Relaxed point defects in CaSrSeTe (R3m)

Each is one defect in a periodic cell, named by the atoms that it adds and removes. Nearby atoms may have rearranged, and its site needn't be the most stable one. Unless it was free, the lattice is the bulk crystal's, which may come from another functional.

Te in place of one Sr atom (Ca48Se48Sr47Te49, charge +2), relaxed in r2SCAN+rVV10:
192
Lattice="-17.7051 0 0 -8.8526 -15.3331 0 -8.8526 5.111 22.0937" pbc="T T T"
Ca -22.084 -15.264 0.011
Ca -13.329 -15.266 0.01
Ca -24.266 -11.488 0.011
Ca -11.149 -11.49 0.01
Ca -19.886 -3.905 0.01
Ca -15.526 -3.906 0.009
Ca -17.707 0.003 0.113
Se -8.855 -10.272 1.544
Se -13.325 -2.527 1.543
Se -4.382 -2.527 1.545
Se -24.348 -14.054 1.585
Se -11.066 -14.054 1.586
Se -19.917 -14.044 1.606
Se -15.497 -14.045 1.607
Se -22.124 -10.221 1.606
Se -17.707 -10.22 1.604
Se -13.29 -10.222 1.607
Se -19.913 -6.393 1.606
Se -15.499 -6.393 1.606
Se -11.07 -6.388 1.595
Se -6.638 -6.388 1.596
Se -17.706 -2.551 1.586
Se -8.854 -2.551 1.595
Sr -26.559 -12.767 3.427
Sr -22.123 -12.769 3.431
Sr -17.707 -12.771 3.419
Sr -13.29 -12.77 3.431
Sr -24.349 -8.943 3.402
Sr -19.917 -8.943 3.419
Sr -15.497 -8.943 3.419
Sr -11.065 -8.943 3.401
Sr -22.133 -5.106 3.402
Sr -17.705 -5.119 3.43
Sr -13.279 -5.106 3.401
Sr -8.854 -5.109 3.403
Sr -19.926 -1.28 3.428
Sr -15.485 -1.279 3.426
Sr -11.069 -1.277 3.401
Sr -6.638 -1.277 3.402
Te -24.345 -11.495 5.444
Te -11.068 -11.496 5.444
Te -22.137 -7.663 5.435
Te -13.277 -7.662 5.435
Te -8.855 -7.669 5.432
Te -19.92 -3.835 5.444
Te -15.491 -3.832 5.443
Te -11.07 -3.829 5.431
Te -6.637 -3.829 5.432
Te -17.705 0.002 5.441
Te -13.277 0.002 5.443
Te -8.853 -0.002 5.435
Te -4.429 0 5.444
Te -19.917 -11.495 5.453
Te -15.497 -11.496 5.455
Te -17.707 -7.667 5.454
Ca -26.559 -10.22 7.291
Ca -22.13 -10.215 7.292
Ca -17.707 -10.22 7.302
Ca -13.283 -10.215 7.292
Ca -24.345 -6.388 7.279
Ca -19.923 -6.393 7.292
Ca -15.49 -6.392 7.292
Ca -11.069 -6.388 7.279
Ca -22.133 -2.555 7.291
Ca -17.706 -2.555 7.294
Ca -13.278 -2.554 7.29
Ca -8.854 -2.552 7.279
Ca -19.92 1.279 7.295
Ca -15.492 1.28 7.295
Ca -11.061 1.28 7.292
Ca -6.646 1.279 7.292
Se -26.559 -12.772 8.915
Se -22.128 -12.774 8.917
Se -17.706 -12.775 8.923
Se -13.283 -12.774 8.917
Se -24.343 -8.942 8.91
Se -19.919 -8.943 8.923
Se -15.494 -8.943 8.923
Se -11.07 -8.941 8.91
Se -22.132 -5.113 8.91
Se -17.707 -5.114 8.917
Se -13.281 -5.112 8.91
Se -8.854 -5.109 8.896
Se -19.923 -1.279 8.915
Se -15.489 -1.279 8.915
Se -11.064 -1.274 8.91
Se -6.642 -1.274 8.91
Sr -28.777 -11.494 10.706
Sr -24.34 -11.495 10.706
Sr -19.919 -11.498 10.714
Sr -15.493 -11.498 10.714
Sr -26.558 -7.664 10.689
Sr -22.131 -7.666 10.702
Sr -17.707 -7.665 10.714
Sr -13.282 -7.666 10.703
Sr -24.346 -3.832 10.689
Sr -19.92 -3.838 10.706
Sr -15.492 -3.838 10.706
Sr -11.066 -3.832 10.689
Sr -22.137 0.004 10.706
Sr -17.705 0.001 10.7
Sr -13.273 0.004 10.706
Sr -8.853 0.004 10.702
Te -26.557 -10.217 12.792
Te -22.12 -10.214 12.824
Te -17.707 -10.221 12.811
Te -13.293 -10.213 12.826
Te -24.348 -6.386 12.786
Te -19.92 -6.402 12.825
Te -15.495 -6.403 12.826
Te -11.062 -6.385 12.785
Te -22.135 -2.557 12.793
Te -17.706 -2.557 12.794
Te -13.276 -2.557 12.793
Te -8.852 -2.558 12.785
Te -19.919 1.279 12.794
Te -15.49 1.279 12.794
Te -11.054 1.287 12.825
Te -6.653 1.288 12.825
Ca -28.765 -11.503 14.668
Ca -24.35 -11.504 14.668
Ca -19.904 -11.488 14.702
Ca -15.511 -11.487 14.704
Ca -26.558 -7.658 14.661
Ca -17.709 -7.685 14.703
Ca -22.166 -7.646 14.659
Ca -13.245 -7.645 14.658
Ca -24.351 -3.836 14.661
Ca -19.918 -3.825 14.669
Ca -15.495 -3.825 14.669
Ca -11.059 -3.835 14.661
Ca -22.124 -0.001 14.668
Ca -17.705 0.001 14.672
Ca -13.286 -0.001 14.669
Ca -8.852 -0.036 14.658
Se -28.767 -8.93 16.294
Se -24.352 -8.931 16.295
Se -26.56 -5.109 16.296
Se -22.146 -5.111 16.295
Se -17.708 -5.115 16.311
Se -13.268 -5.11 16.294
Se -24.354 -1.286 16.293
Se -19.925 -1.279 16.308
Se -15.49 -1.278 16.308
Se -11.059 -1.286 16.293
Se -22.139 2.561 16.31
Se -17.707 2.563 16.308
Se -13.277 2.559 16.31
Se -19.813 -9.009 16.428
Se -15.608 -9.008 16.434
Se -8.857 2.689 16.43
Sr -30.943 -10.201 18.044
Sr -22.177 -10.203 18.045
Sr -19.957 -6.362 18.044
Sr -15.458 -6.358 18.044
Sr -24.342 1.236 18.043
Sr -11.073 1.235 18.043
Sr -26.561 -10.219 18.091
Sr -28.759 -6.377 18.089
Sr -24.363 -6.378 18.089
Sr -26.56 -2.571 18.088
Sr -22.135 -2.554 18.09
Sr -17.709 -2.551 18.085
Sr -13.281 -2.553 18.09
Sr -19.919 1.279 18.084
Sr -15.497 1.279 18.085
Te -17.705 -10.219 18.383
Te -17.707 -7.793 20.05
Te -24.458 3.902 20.048
Te -10.955 3.901 20.048
Te -30.995 -7.668 20.168
Te -26.561 -7.67 20.187
Te -22.125 -7.67 20.168
Te -19.906 -3.867 20.188
Te -15.51 -3.866 20.186
Te -28.779 -3.826 20.187
Te -24.341 -3.828 20.187
Te -26.559 0.012 20.168
Te -22.157 0.034 20.186
Te -17.707 0.002 20.185
Te -13.257 0.036 20.186
Te -19.96 3.84 20.187
Te -15.456 3.841 20.188
Ca -26.56 -10.22 22.08
Ca -28.76 -6.379 22.077
Ca -24.359 -6.38 22.077
Ca -26.559 -2.568 22.077
Ca -22.133 -2.554 22.08
Ca -17.707 -2.552 22.076
Ca -13.28 -2.553 22.079
Ca -19.918 1.278 22.076
Ca -15.495 1.278 22.077
